Relaxed point defects in Pb2Ti3O8 (C2/m)

Each is one defect in a periodic cell, named by the atoms that it adds and removes. Nearby atoms may have rearranged, and its site needn't be the most stable one. Unless it was free, the lattice is the bulk crystal's, which may come from another functional.

One interstitial H atom (HO40Pb10Ti15, charge +1), loosely relaxed in r2SCAN+rVV10:
66
Lattice="-7.8605 -2.9997 4.7954 2.5994 -2.9997 9.6758 -6.1068 8.9991 -0.0283" pbc="T T T"
O -1.32 1.359 0.464
O -5.731 3.014 1.904
Ti -0.936 1.544 2.256
O -5.694 6.021 2.25
Ti -6.985 7.466 2.361
Ti -6.931 4.589 2.452
O -2.164 2.993 2.581
O -8.22 6.012 2.575
O -2.129 0.001 2.877
Pb -10.153 5.945 3.946
Pb -4.071 3.006 4.009
O -6.524 -1.653 4.266
O -0.448 -1.298 4.315
O -6.554 1.641 4.266
O -6.547 4.367 4.302
H -1.263 2.169 4.61
Ti -1.876 -0.131 4.831
Ti -7.897 2.973 4.807
O -3.141 -1.39 5.332
O -3.065 1.358 5.329
O -9.176 1.627 5.301
O -9.176 4.346 5.315
O -3.039 4.626 5.336
Pb -5.608 -0.004 5.621
Pb -11.67 2.964 5.6
Pb -5.609 6.029 5.621
O -7.498 -2.958 6.721
O -1.426 -0.061 6.736
O -7.492 2.976 6.717
O -7.503 -0.035 7
O -7.492 6.001 7.036
Ti -8.725 1.417 7.231
Ti -2.621 1.547 7.22
Ti -2.593 4.413 7.178
Ti -8.746 4.543 7.193
Ti -2.646 -1.568 7.31
O -3.909 -3.024 7.431
O -3.873 2.992 7.394
O -3.907 -0.002 7.737
O -9.987 2.99 7.695
O -3.85 5.989 7.717
Pb 0.336 0.012 8.813
Pb -5.743 3.041 8.802
Pb -5.749 -2.993 8.859
O -2.247 -1.378 9.148
O -2.205 1.352 9.122
O -8.299 1.618 9.091
O -8.289 4.344 9.087
O -8.445 -1.499 9.181
Ti -9.577 2.995 9.604
Ti -3.538 0.057 9.651
O -10.899 4.366 10.129
O -4.864 -1.313 10.184
O -4.832 1.389 10.183
O -4.764 4.632 10.165
Pb -1.249 -3.021 10.447
Pb -7.089 0.09 10.545
O -9.219 2.985 11.53
O -9.209 -0.029 11.834
O -3.109 -2.996 11.874
Ti -4.392 -4.45 12.034
Ti -4.345 -1.565 12.069
O -5.632 -3.003 12.226
O -5.639 0.015 12.557
O -10.018 1.622 13.923
Ti -11.269 2.947 14.404

One interstitial H atom (HO40Pb10Ti15, charge -1), loosely relaxed in r2SCAN+rVV10:
66
Lattice="-7.8605 -2.9997 4.7954 2.5994 -2.9997 9.6758 -6.1068 8.9991 -0.0283" pbc="T T T"
O -1.267 1.349 0.572
O -5.851 3.04 1.866
O -5.712 5.955 2.233
Ti -7.034 4.571 2.344
H -3.922 1.539 2.357
Ti -6.938 7.437 2.415
O -8.26 6.052 2.528
O -2.002 3.032 2.674
O -2.012 -0.026 2.921
Pb -4.066 2.878 3.82
Pb -10.135 6.034 3.98
O -6.59 1.661 4.215
O -6.681 4.386 4.239
O -6.56 -1.603 4.262
O -0.372 -1.392 4.349
Ti -7.953 3.039 4.757
Ti -13.876 5.971 4.797
Ti -1.69 0 4.864
O -3.015 -1.343 5.331
O -2.99 1.375 5.317
O -9.152 1.6 5.323
O -9.277 4.324 5.279
O -2.951 4.586 5.366
Pb -5.587 0.047 5.547
Pb -11.7 2.972 5.579
Pb -5.604 5.895 5.592
O -7.398 -2.997 6.743
O -7.492 3.06 6.682
O -1.359 -0.006 6.775
O -7.379 0.019 7.038
O -7.489 5.999 7.007
Ti -2.637 -1.57 7.231
Ti -8.66 -1.423 7.229
Ti -8.667 1.466 7.219
Ti -2.638 1.568 7.227
Ti -2.608 4.44 7.203
Ti -8.764 4.563 7.229
O -3.921 -2.98 7.346
O -3.886 2.999 7.423
O -3.905 0.008 7.686
O -9.992 2.959 7.679
O -3.878 5.95 7.757
Pb -5.793 -3.031 8.824
Pb 0.33 -0.051 8.918
Pb -5.765 3.113 8.851
O -8.208 -1.667 9.118
O -2.278 -1.37 9.138
O -2.251 1.348 9.128
O -8.214 1.727 9.09
O -8.433 4.418 9.062
Ti -3.568 -0.002 9.605
Ti -9.617 2.999 9.61
O -4.912 -1.332 10.143
O -4.894 1.396 10.119
O -11.009 4.283 10.144
O -4.686 4.62 10.2
Pb -7.326 0.038 10.432
Pb -1.181 -2.864 10.639
O -9.24 3.034 11.55
O -3.25 -3.027 11.805
O -9.211 -0.015 11.905
Ti -4.45 -4.467 12.039
Ti -4.458 -1.572 12.033
O -5.733 -3.014 12.225
O -5.726 0.003 12.519
O -9.96 1.674 13.946

One interstitial H atom (HO40Pb10Ti15, atomic moments summing to 0.7 μB), loosely relaxed in r2SCAN+rVV10:
66
Lattice="-7.8605 -2.9997 4.7954 2.5994 -2.9997 9.6758 -6.1068 8.9991 -0.0283" pbc="T T T"
O -1.293 1.366 0.548
O -5.79 3.008 1.875
O -5.725 5.988 2.199
H -3.923 1.53 2.34
Ti -6.981 4.558 2.368
Ti -6.995 7.445 2.393
O -2.067 3.024 2.638
O -8.25 6.015 2.56
O -2.075 -0.001 2.911
Pb -3.978 2.973 3.996
Pb -10.124 6.018 3.985
O -6.569 1.64 4.239
O -6.576 -1.629 4.261
O -0.41 -1.369 4.316
O -6.568 4.354 4.253
Ti -1.697 0.008 4.843
Ti -7.884 3.013 4.772
Ti -13.945 5.993 4.783
O -3.026 -1.349 5.33
O -3.012 1.379 5.328
O -9.145 1.632 5.326
O -9.183 4.359 5.297
O -3.026 4.608 5.334
Pb -5.597 0.013 5.564
Pb -11.709 2.986 5.571
Pb -5.602 5.964 5.598
O -7.448 -2.995 6.72
O -7.473 3.032 6.708
O -1.368 0.007 6.765
O -7.419 0.014 7.037
O -7.476 6.005 7.036
Ti -2.647 -1.559 7.216
Ti -8.69 -1.432 7.214
Ti -8.683 1.463 7.216
Ti -2.62 1.562 7.242
Ti -2.627 4.44 7.235
Ti -8.735 4.565 7.201
O -3.902 -2.993 7.368
O -3.891 3.001 7.397
O -3.894 -0.003 7.697
O -9.973 3.003 7.692
O -3.895 5.975 7.73
Pb -5.792 -3.02 8.816
Pb -5.765 3.043 8.836
Pb 0.336 -0.003 8.899
O -8.244 -1.649 9.107
O -2.251 -1.374 9.131
O -2.238 1.353 9.13
O -8.263 1.684 9.1
O -8.338 4.398 9.101
Ti -3.566 -0.006 9.622
Ti -9.613 3.004 9.614
O -4.878 -1.347 10.15
O -4.856 1.374 10.15
O -10.964 4.323 10.132
O -4.805 4.652 10.185
Pb -7.327 0.025 10.443
Pb -1.285 -2.972 10.472
O -9.255 3.002 11.541
O -3.192 -3.021 11.833
O -9.22 -0.002 11.89
Ti -4.438 -4.461 12.043
Ti -4.43 -1.567 12.045
O -5.701 -3.009 12.224
O -5.677 -0.004 12.542
O -10.047 1.643 13.935

One interstitial Ni atom (NiO40Pb10Ti15, charge +2, atomic moments summing to 1.9 μB), loosely relaxed in r2SCAN+rVV10:
66
Lattice="-7.8605 -2.9997 4.7954 2.5994 -2.9997 9.6758 -6.1068 8.9991 -0.0283" pbc="T T T"
O -1.357 1.321 0.513
O -5.736 2.984 1.92
O -5.703 6.006 2.079
Ti -0.896 1.525 2.427
Ti -6.998 4.541 2.412
Ti -6.956 7.451 2.417
O -2.162 2.997 2.556
O -8.217 6.003 2.604
O -2.137 -0.011 2.91
Pb -4.058 2.969 3.988
Pb -10.093 6.018 3.981
O -6.553 -1.674 4.279
O -0.424 -1.349 4.3
O -6.557 1.633 4.305
O -6.507 4.373 4.287
Ti -1.758 0.001 4.838
Ti -7.785 3.017 4.822
O -9.166 1.667 5.32
O -9.147 4.379 5.337
O -3.029 -1.38 5.361
O -3.092 1.348 5.373
O -3.118 4.628 5.358
Pb -5.591 -0.032 5.621
Pb -11.265 3.02 5.644
Pb -5.569 6.025 5.66
O -7.513 -2.974 6.728
O -7.474 3.004 6.742
O -1.378 0.012 6.764
O -7.491 -0.014 7.027
O -7.46 6.003 7.092
Ti -2.625 -1.525 7.245
Ti -8.751 1.383 7.201
Ti -2.67 1.547 7.227
Ti -2.626 4.458 7.235
Ti -8.728 4.616 7.239
O -3.886 -2.986 7.441
O -3.922 2.993 7.565
O -3.865 -0.027 7.741
O -10.011 2.996 7.699
O -3.887 6.016 7.725
Pb -5.786 -2.964 8.844
Pb -6.218 2.971 8.799
Pb 0.331 -0.001 8.856
O -8.348 -1.619 9.108
O -8.34 1.621 9.102
O -8.318 4.333 9.12
O -2.159 -1.322 9.161
O -2.255 1.451 9.179
Ti -9.702 2.982 9.616
Ti 2.565 -2.955 9.666
Ti -3.481 -0.045 9.685
Ni -3.512 2.999 9.66
O -10.928 4.368 10.135
O -4.77 4.547 10.14
O -4.824 -1.327 10.19
O -4.75 1.446 10.156
Pb -1.249 -2.998 10.498
Pb -7.39 -0.012 10.458
O -9.267 2.968 11.543
O -9.269 -0.004 11.835
O -3.128 -2.993 11.901
Ti -4.38 -4.439 12.063
Ti -4.397 -1.563 12.082
O -5.649 -3.006 12.243
O -5.619 0.031 12.573
O -10.134 1.552 13.96

One interstitial Ni atom (NiO40Pb10Ti15, charge +4), loosely relaxed in r2SCAN+rVV10:
66
Lattice="-7.8605 -2.9997 4.7954 2.5994 -2.9997 9.6758 -6.1068 8.9991 -0.0283" pbc="T T T"
O -1.366 1.266 0.492
O -5.695 6.017 1.848
O -5.745 2.988 1.917
O -2.167 2.98 2.472
Ti -6.99 4.505 2.475
Ti -6.959 7.469 2.455
O -8.175 6.004 2.639
O -2.133 -0.054 2.897
Pb -4.082 2.963 3.919
Pb -10.047 6.014 3.983
O -6.515 -1.73 4.272
O -0.384 -1.351 4.283
O -6.506 1.648 4.289
O -6.414 4.392 4.254
Ti -1.755 -0.002 4.839
Ti -7.745 3.005 4.87
O -9.096 1.678 5.296
O -9.064 4.401 5.342
O -2.99 -1.392 5.37
O -3.129 1.343 5.388
O -3.208 4.601 5.391
Pb -5.577 -0.055 5.63
Pb -11.2 3.034 5.602
Pb -5.544 6.031 5.729
O -7.517 -2.982 6.72
O -1.381 0.05 6.777
O -7.454 3.01 6.764
O -7.488 -0.031 7.031
Ti -8.749 -1.478 7.203
Ti -8.758 1.354 7.199
Ti -2.664 1.523 7.188
Ti -2.629 4.49 7.172
Ti -8.721 4.638 7.243
O -7.456 6.011 7.173
Ti -2.634 -1.532 7.264
O -3.889 -2.976 7.436
O -3.859 -0.026 7.747
O -10.034 2.983 7.679
O -3.879 6.003 7.728
O -3.927 2.975 7.797
Pb -5.803 -2.945 8.839
Pb -6.28 2.964 8.837
Pb 0.345 -0.012 8.877
O -8.382 -1.615 9.099
O -8.421 1.592 9.096
O -8.391 4.315 9.142
O -2.152 -1.273 9.183
O -2.33 1.563 9.234
Ti -9.75 2.987 9.571
Ti -3.509 -0.057 9.688
Ni -3.511 2.996 9.659
O -4.671 1.564 10.109
O -4.693 4.429 10.086
O -4.864 -1.273 10.198
O -10.98 4.347 10.151
Pb -1.266 -2.998 10.468
Pb -7.436 -0.021 10.461
O -9.285 2.924 11.535
O -9.309 -0.011 11.804
O -3.14 -2.998 11.864
Ti -4.398 -4.443 12.054
Ti -4.382 -1.563 12.092
O -5.639 -3.009 12.28
O -5.599 0.07 12.582
O -10.213 1.431 14.006
Ti -5.27 -5.949 14.457

One interstitial Ni atom (NiO40Pb10Ti15), loosely relaxed in r2SCAN+rVV10:
66
Lattice="-7.8605 -2.9997 4.7954 2.5994 -2.9997 9.6758 -6.1068 8.9991 -0.0283" pbc="T T T"
O -1.237 1.338 0.505
O -5.699 2.97 1.848
Ni -3.862 2.976 1.999
O -5.737 5.979 2.218
Ti -7.028 4.573 2.36
Ti -6.983 7.429 2.383
O -2.124 2.993 2.502
O -8.268 5.99 2.526
O -2.112 -0.027 2.882
Pb -10.168 5.975 3.993
O -6.508 -1.677 4.282
O -0.464 -1.389 4.308
O -6.609 1.621 4.257
O -6.634 4.384 4.26
Pb -4.336 3.012 4.508
Ti -1.767 0.005 4.809
Ti -7.949 3.002 4.753
Ti -13.91 5.943 4.776
O -3.084 -1.359 5.32
O -9.173 1.621 5.294
O -9.218 4.322 5.317
O -3.026 1.34 5.357
O -2.943 4.625 5.381
Pb -5.608 -0.019 5.586
Pb -5.644 6.009 5.594
Pb -11.681 2.863 5.665
O -7.468 -3.031 6.737
O -1.375 -0.039 6.75
O -7.491 2.985 6.689
O -7.482 5.993 6.989
O -7.448 -0.02 7.058
Ti -2.648 -1.583 7.194
Ti -8.718 -1.474 7.187
Ti -8.678 1.441 7.203
Ti -2.571 1.538 7.239
Ti -8.745 4.537 7.223
O -3.912 -3.029 7.387
O -3.85 2.996 7.389
O -3.925 -0.021 7.684
O -9.959 3.003 7.709
O -3.836 5.959 7.729
Pb -5.768 -3.054 8.841
Pb -5.754 3.02 8.817
Pb 0.321 -0.053 8.911
O -8.308 -1.662 9.087
O -2.277 -1.404 9.086
O -2.253 1.327 9.111
O -8.258 1.64 9.08
O -8.275 4.372 9.089
Ti -3.581 -0.038 9.564
Ti -9.562 2.993 9.634
O -4.848 1.339 10.149
O -4.862 -1.378 10.166
O -10.885 4.336 10.15
O -4.783 4.619 10.164
Pb -7.332 -0.033 10.4
Pb -1.249 -2.929 10.515
O -9.182 3.004 11.564
O -3.135 -3.019 11.883
O -9.175 -0.039 11.887
Ti -4.383 -4.483 12.067
Ti -4.408 -1.609 12.064
Ti -10.425 1.425 12.053
O -5.651 -3.041 12.244
O -5.643 -0.01 12.505
O -10.008 1.604 13.957

One interstitial Ni atom (NiO40Pb10Ti15, charge +1, atomic moments summing to 1 μB), loosely relaxed in r2SCAN+rVV10:
66
Lattice="-7.8605 -2.9997 4.7954 2.5994 -2.9997 9.6758 -6.1068 8.9991 -0.0283" pbc="T T T"
O -1.35 1.319 0.514
O -5.717 2.985 1.927
Ti -0.899 1.528 2.435
Ti -6.919 4.566 2.439
O -5.612 5.991 2.443
Ti -6.892 7.424 2.442
O -2.162 2.987 2.593
O -8.18 6.003 2.622
O -2.108 -0.02 2.907
Pb -4.059 2.988 4.049
Pb -10.087 6.002 3.957
O -6.548 -1.688 4.279
O -6.597 1.602 4.308
O -0.412 -1.309 4.354
O -6.551 4.322 4.352
Ti -1.758 -0.001 4.836
Ti -7.842 2.989 4.808
O -3.104 1.306 5.319
O -9.231 1.658 5.336
O -9.191 4.359 5.341
O -3.072 4.678 5.294
O -3.039 -1.394 5.358
Pb -5.603 -0.045 5.613
Pb -5.561 6.015 5.598
Pb -11.391 3.015 5.706
O -7.478 -2.98 6.726
O -7.495 2.982 6.735
O -1.408 0.018 6.766
O -7.498 -0.006 7.018
O -7.463 6.013 7.051
Ti -2.616 -1.526 7.239
Ti -8.76 1.398 7.214
Ti -2.731 1.573 7.203
O -4.012 3.007 7.201
Ti -2.704 4.433 7.207
Ti -8.727 4.602 7.228
O -3.878 -2.992 7.452
O -3.901 -0.019 7.743
O -9.988 3.017 7.707
O -3.906 6.014 7.718
Pb -6.097 2.984 8.736
Pb 0.32 -0.007 8.847
Pb -5.775 -2.958 8.854
O -8.338 -1.607 9.111
O -2.277 1.455 9.13
O -8.293 1.64 9.101
O -8.252 4.342 9.104
O -2.166 -1.319 9.16
Ti -9.642 3.011 9.634
Ti 2.57 -2.976 9.673
Ti -3.487 -0.024 9.676
Ni -3.512 2.999 9.656
O -10.887 4.398 10.133
O -4.831 -1.311 10.189
O -4.738 1.451 10.205
O -4.745 4.543 10.19
Pb -1.239 -2.992 10.502
Pb -7.401 -0.005 10.484
O -9.264 2.986 11.545
O -9.305 -0.005 11.819
O -3.126 -2.993 11.911
Ti -4.375 -4.445 12.062
Ti -4.402 -1.553 12.082
O -5.651 -3.005 12.234
O -5.62 0.015 12.571
O -10.145 1.549 13.911

One interstitial Ni atom (NiO40Pb10Ti15, charge +3, atomic moments summing to 1 μB), loosely relaxed in r2SCAN+rVV10:
66
Lattice="-7.8605 -2.9997 4.7954 2.5994 -2.9997 9.6758 -6.1068 8.9991 -0.0283" pbc="T T T"
O -1.367 1.267 0.493
O -5.739 2.992 1.923
O -5.656 6.008 2.11
Ti -0.899 1.507 2.419
O -2.167 2.98 2.516
Ti -6.967 4.543 2.485
Ti -6.901 7.438 2.473
O -8.178 6.007 2.644
O -2.121 -0.046 2.905
Pb -4.074 2.966 3.948
Pb -10.062 6.015 3.975
O -6.533 -1.727 4.275
O -0.392 -1.335 4.324
O -6.552 1.629 4.299
O -6.469 4.366 4.306
Ti -1.758 0 4.837
Ti -7.786 2.999 4.848
O -3.122 1.334 5.349
O -9.156 1.669 5.312
O -9.12 4.392 5.344
O -3.153 4.634 5.339
O -3.008 -1.391 5.367
Pb -5.592 -0.054 5.623
Pb -11.238 3.03 5.666
Pb -5.549 6.033 5.7
O -7.509 -2.988 6.722
O -7.474 3.002 6.745
O -1.396 0.046 6.769
O -7.503 -0.028 7.012
O -7.455 6.018 7.131
Ti -8.761 1.367 7.204
Ti -2.724 1.56 7.171
Ti -2.657 4.455 7.161
Ti -8.72 4.633 7.237
Ti -2.62 -1.509 7.254
O -3.874 -2.973 7.456
O -3.969 2.991 7.535
O -3.868 -0.013 7.748
O -10.011 2.998 7.694
O -3.884 6.008 7.723
Pb -5.784 -2.94 8.845
Pb -6.244 2.959 8.774
Pb 0.336 -0.002 8.855
O -8.368 -1.609 9.103
O -8.365 1.609 9.095
O -8.328 4.331 9.129
O -2.15 -1.268 9.18
O -2.335 1.569 9.207
Ti -9.699 3 9.59
Ti 2.579 -2.976 9.659
Ti -3.496 -0.025 9.692
Ni -3.511 2.998 9.66
O -4.676 1.561 10.14
O -10.932 4.371 10.141
O -4.689 4.427 10.112
O -4.846 -1.273 10.195
Pb -1.256 -2.995 10.498
Pb -7.421 -0.006 10.464
O -9.286 2.937 11.538
O -9.307 -0.008 11.797
O -3.135 -2.99 11.888
Ti -4.385 -4.443 12.056
Ti -4.394 -1.557 12.088
O -5.645 -3.008 12.256
O -5.6 0.063 12.578
O -10.208 1.437 13.976

One interstitial Co atom (CoO40Pb10Ti15, charge +3), loosely relaxed in r2SCAN+rVV10:
66
Lattice="-7.8605 -2.9997 4.7954 2.5994 -2.9997 9.6758 -6.1068 8.9991 -0.0283" pbc="T T T"
O -1.336 1.289 0.487
O -5.741 2.986 1.895
O -5.687 6.008 1.893
Ti -6.981 4.536 2.418
Ti -6.956 7.462 2.415
O -2.146 2.993 2.485
O -8.188 6.007 2.604
O -2.123 -0.044 2.882
Pb -4.056 2.967 3.922
Pb -10.066 6.006 3.958
O -6.442 4.395 4.241
O -6.503 -1.718 4.263
O -0.398 -1.355 4.272
O -6.513 1.652 4.273
Ti -7.847 -2.964 4.782
Ti -1.757 0.004 4.82
Ti -7.757 3.021 4.823
O -3.005 -1.385 5.346
O -9.097 1.665 5.283
O -9.091 4.393 5.323
O -3.112 1.353 5.37
O -3.17 4.606 5.375
Pb -5.566 -0.036 5.612
Pb -11.238 3.014 5.603
Pb -5.56 6.031 5.694
O -7.499 -2.979 6.718
O -7.457 3.013 6.733
O -1.385 0.042 6.757
O -7.478 -0.021 7.02
O -7.465 6.007 7.125
Ti -8.735 -1.467 7.194
Ti -2.633 -1.529 7.241
Ti -8.739 1.387 7.181
Ti -2.654 1.539 7.201
Ti -2.636 4.469 7.194
Ti -8.729 4.618 7.226
O -3.888 -2.981 7.42
O -3.868 -0.026 7.724
O -10.015 2.982 7.679
O -3.924 2.989 7.725
O -3.868 6.011 7.72
Pb -5.796 -2.957 8.828
Pb -6.232 2.985 8.807
Pb 0.356 -0.009 8.857
O -8.366 -1.614 9.091
O -8.382 1.605 9.087
O -8.375 4.334 9.125
O -2.167 -1.288 9.154
O -2.313 1.533 9.201
Ti -9.709 2.98 9.587
Co -3.506 3 9.648
Ti -3.513 -0.038 9.66
O -4.699 1.538 10.098
O -10.954 4.351 10.139
O -4.699 4.465 10.088
O -4.857 -1.284 10.179
Pb -1.261 -2.989 10.458
Pb -7.41 -0.009 10.452
O -9.275 2.931 11.528
O -9.288 -0.01 11.805
O -3.129 -2.992 11.857
Ti -4.392 -4.441 12.044
Ti -4.372 -1.555 12.072
O -5.634 -3.008 12.26
O -5.596 0.066 12.559
O -10.174 1.46 13.99

One interstitial Co atom (CoO40Pb10Ti15, charge +1, atomic moments summing to 2 μB), loosely relaxed in r2SCAN+rVV10:
66
Lattice="-7.8605 -2.9997 4.7954 2.5994 -2.9997 9.6758 -6.1068 8.9991 -0.0283" pbc="T T T"
O -1.338 1.347 0.506
O -5.729 2.995 1.89
O -5.648 6.006 2.206
Ti -6.961 4.565 2.352
Ti -6.947 7.445 2.374
O -2.148 3.001 2.557
O -8.215 6.005 2.576
O -2.128 0.015 2.899
Pb -4.034 2.974 3.988
Pb -10.079 6.011 3.958
O -6.555 -1.656 4.263
O -0.429 -1.34 4.306
O -6.547 1.634 4.282
O -6.515 4.363 4.285
Ti -1.728 -0.002 4.817
Ti -7.78 3.031 4.778
O -3.036 -1.37 5.337
O -9.165 1.653 5.306
O -9.153 4.372 5.309
O -3.089 4.625 5.339
O -3.073 1.359 5.355
Pb -5.591 -0.022 5.598
Pb -11.302 3.017 5.604
Pb -5.573 6.028 5.613
O -7.5 -2.98 6.706
O -7.477 3.002 6.716
O -1.378 0.005 6.751
O -7.478 -0.004 7.015
O -7.463 5.998 7.051
Ti -8.748 -1.469 7.207
Ti -2.622 -1.533 7.216
Ti -8.738 1.401 7.178
Ti -2.668 1.556 7.214
Ti -2.642 4.442 7.246
Ti -8.727 4.595 7.218
O -3.884 -2.995 7.408
O -3.921 2.996 7.488
O -3.87 -0.022 7.718
O -10 2.996 7.684
O -3.886 6.006 7.712
Pb -5.775 -2.987 8.823
Pb 0.345 -0.004 8.838
Pb -6.125 2.985 8.752
O -8.318 -1.62 9.094
O -2.178 -1.347 9.131
O -8.31 1.632 9.09
O -8.304 4.342 9.096
O -2.246 1.413 9.169
Ti -3.472 -0.037 9.649
Ti -9.67 2.966 9.612
Co -3.541 2.989 9.831
O -4.83 1.381 10.139
O -10.912 4.363 10.12
O -4.832 4.609 10.139
O -4.821 -1.352 10.17
Pb -1.243 -2.995 10.477
Pb -7.373 -0.006 10.454
O -9.254 2.98 11.531
O -3.125 -2.998 11.888
O -9.255 -0.002 11.851
Ti -4.367 -4.439 12.042
Ti -4.407 -1.552 12.053
O -5.648 -3.007 12.219
O -5.623 -0.002 12.553
O -10.123 1.582 13.955
Ti -5.282 -5.959 14.442

One interstitial Co atom (CoO40Pb10Ti15, charge +2, atomic moments summing to 2.9 μB), loosely relaxed in r2SCAN+rVV10:
66
Lattice="-7.8605 -2.9997 4.7954 2.5994 -2.9997 9.6758 -6.1068 8.9991 -0.0283" pbc="T T T"
O -1.341 1.32 0.496
O -5.733 2.984 1.902
O -5.675 6.002 2.159
Ti -6.965 4.55 2.41
Ti -6.932 7.444 2.419
O -2.152 2.994 2.548
O -8.197 6.006 2.6
O -2.122 -0.011 2.894
Pb -4.05 2.976 3.975
Pb -10.092 6.014 3.954
O -6.531 -1.684 4.264
O -0.413 -1.34 4.307
O -6.559 1.627 4.287
O -6.509 4.363 4.294
Ti -1.754 0 4.821
Ti -7.791 3.014 4.799
O -3.031 -1.382 5.343
O -3.094 1.338 5.336
O -9.173 1.662 5.307
O -9.157 4.371 5.324
O -3.102 4.637 5.321
Pb -5.582 -0.03 5.606
Pb -5.559 6.024 5.64
Pb -11.259 3.01 5.665
O -7.493 -2.973 6.717
O -1.384 0.01 6.748
O -7.475 3.002 6.721
O -7.483 -0.013 7.013
O -7.459 6.006 7.066
Ti -8.745 -1.475 7.214
Ti -2.622 -1.524 7.223
Ti -8.744 1.383 7.186
Ti -2.68 1.554 7.195
Ti -2.648 4.449 7.205
Ti -8.726 4.616 7.224
O -3.882 -2.989 7.426
O -3.938 2.997 7.457
O -3.874 -0.028 7.722
O -9.996 2.997 7.688
O -3.877 6.016 7.714
Pb -6.215 2.979 8.747
Pb -5.781 -2.97 8.833
Pb 0.337 -0.005 8.839
O -8.337 -1.618 9.095
O -2.164 -1.32 9.146
O -2.269 1.464 9.147
O -8.316 1.628 9.086
O -8.297 4.34 9.103
Ti -9.68 2.985 9.61
Co -3.504 2.999 9.646
Ti -3.488 -0.052 9.66
O -10.91 4.374 10.123
O -4.743 4.534 10.142
O -4.833 -1.316 10.175
O -4.738 1.463 10.153
Pb -1.243 -2.989 10.484
Pb -7.384 -0.009 10.454
O -9.258 2.971 11.524
O -9.277 -0.008 11.809
O -3.122 -2.99 11.884
Ti -4.374 -4.439 12.042
Ti -4.389 -1.559 12.072
O -5.643 -3.008 12.231
O -5.615 0.03 12.561
O -10.134 1.535 13.933
Ti -5.276 -5.948 14.456

One interstitial Co atom (CoO40Pb10Ti15, charge +4, atomic moments summing to 1 μB), loosely relaxed in r2SCAN+rVV10:
66
Lattice="-7.8605 -2.9997 4.7954 2.5994 -2.9997 9.6758 -6.1068 8.9991 -0.0283" pbc="T T T"
O -1.343 1.263 0.476
O -5.748 3.005 1.895
O -5.688 6.011 1.874
Ti -6.944 7.46 2.449
O -2.153 2.977 2.469
Ti -6.979 4.528 2.455
O -8.176 6.007 2.627
O -2.123 -0.056 2.882
Pb -4.067 2.97 3.902
Pb -10.054 6.018 3.967
O -6.516 -1.732 4.262
O -0.387 -1.353 4.281
O -6.511 1.651 4.271
O -6.433 4.395 4.251
Ti -1.755 0.002 4.821
Ti -7.744 3.009 4.838
O -9.101 1.672 5.286
O -9.084 4.396 5.332
O -2.999 -1.381 5.355
O -3.121 1.353 5.362
O -3.178 4.605 5.364
Pb -5.568 -0.049 5.607
Pb -11.187 3.025 5.614
Pb -5.546 6.034 5.714
O -7.507 -2.999 6.707
O -7.452 3.013 6.742
O -1.384 0.055 6.76
O -7.48 -0.033 7.012
O -7.457 6.022 7.145
Ti -8.739 -1.479 7.19
Ti -2.628 -1.519 7.246
Ti -8.747 1.359 7.181
Ti -2.668 1.54 7.168
Ti -2.634 4.474 7.159
Ti -8.723 4.642 7.227
O -3.885 -2.968 7.427
O -3.86 -0.004 7.731
O -10.018 2.984 7.67
O -3.924 2.987 7.741
O -3.863 5.992 7.718
Pb -5.796 -2.948 8.831
Pb -6.283 2.976 8.796
Pb 0.355 -0.016 8.859
O -8.369 -1.618 9.082
O -8.389 1.602 9.079
O -8.37 4.326 9.123
O -2.162 -1.263 9.166
O -2.322 1.59 9.218
Ti -9.726 2.991 9.574
Co -3.506 3 9.645
Ti -3.507 -0.037 9.665
O -4.683 1.59 10.09
O -10.959 4.351 10.14
O -4.691 4.407 10.071
O -4.849 -1.268 10.178
Pb -7.421 -0.024 10.446
Pb -1.26 -2.985 10.458
O -9.277 2.928 11.521
O -9.298 -0.009 11.783
O -3.129 -2.993 11.857
Ti -4.387 -4.438 12.044
Ti -4.378 -1.561 12.07
O -5.635 -3.007 12.257
O -5.594 0.07 12.566
O -10.19 1.409 13.997
Ti -5.257 -5.964 14.449

One interstitial Cu atom (CuO40Pb10Ti15, charge +1), loosely relaxed in r2SCAN+rVV10:
66
Lattice="-7.8605 -2.9997 4.7954 2.5994 -2.9997 9.6758 -6.1068 8.9991 -0.0283" pbc="T T T"
O -1.312 1.33 0.512
O -5.709 2.974 1.891
Cu -3.898 2.987 2.078
O -5.744 5.978 2.221
Ti -7.033 4.578 2.396
Ti -6.986 7.432 2.382
O -2.162 2.981 2.559
O -8.272 5.991 2.551
O -2.139 -0.03 2.9
Pb -10.149 6.003 4.008
O -6.562 -1.676 4.287
O -0.458 -1.381 4.305
O -6.633 1.598 4.285
O -6.646 4.373 4.285
Pb -4.34 2.991 4.714
Ti -1.78 -0.016 4.813
Ti -7.972 2.985 4.757
O -9.22 1.63 5.31
O -9.222 4.332 5.328
O -3.054 -1.374 5.354
O -3.011 1.328 5.375
O -2.949 4.622 5.376
Pb -5.642 -0.073 5.601
Pb -11.713 2.983 5.603
Pb -5.654 6.034 5.597
O -7.507 -3.016 6.728
O -7.501 2.956 6.692
O -1.361 -0.033 6.771
O -7.487 -0.027 7.035
O -7.469 5.981 7.024
Ti -2.619 -1.587 7.24
Ti -8.727 -1.488 7.22
Ti -8.705 1.447 7.211
Ti -8.746 4.533 7.22
Ti -2.536 1.518 7.266
O -3.869 2.985 7.314
O -3.889 -3.028 7.423
O -3.906 -0.021 7.711
O -9.972 2.997 7.713
O -3.861 5.96 7.717
Pb -5.769 -3.051 8.849
Pb -5.764 2.981 8.811
Pb 0.347 -0.039 8.851
O -8.311 -1.665 9.087
O -2.241 -1.382 9.128
O -2.25 1.341 9.146
O -8.266 1.626 9.078
O -8.256 4.331 9.091
Ti -3.606 -0.034 9.578
Ti -9.58 2.981 9.625
Ti -3.549 5.973 9.635
O -10.87 4.341 10.145
O -4.845 -1.383 10.179
O -4.849 1.327 10.176
O -4.827 4.612 10.164
Pb -7.337 -0.034 10.416
Pb -1.255 -3.026 10.463
O -9.197 2.996 11.576
O -3.127 -3.019 11.908
O -9.172 -0.031 11.929
Ti -4.368 -4.485 12.065
Ti -4.411 -1.617 12.083
Ti -10.416 1.437 12.066
O -5.655 -3.043 12.227
O -5.651 -0.023 12.519
O -10.067 1.61 13.952
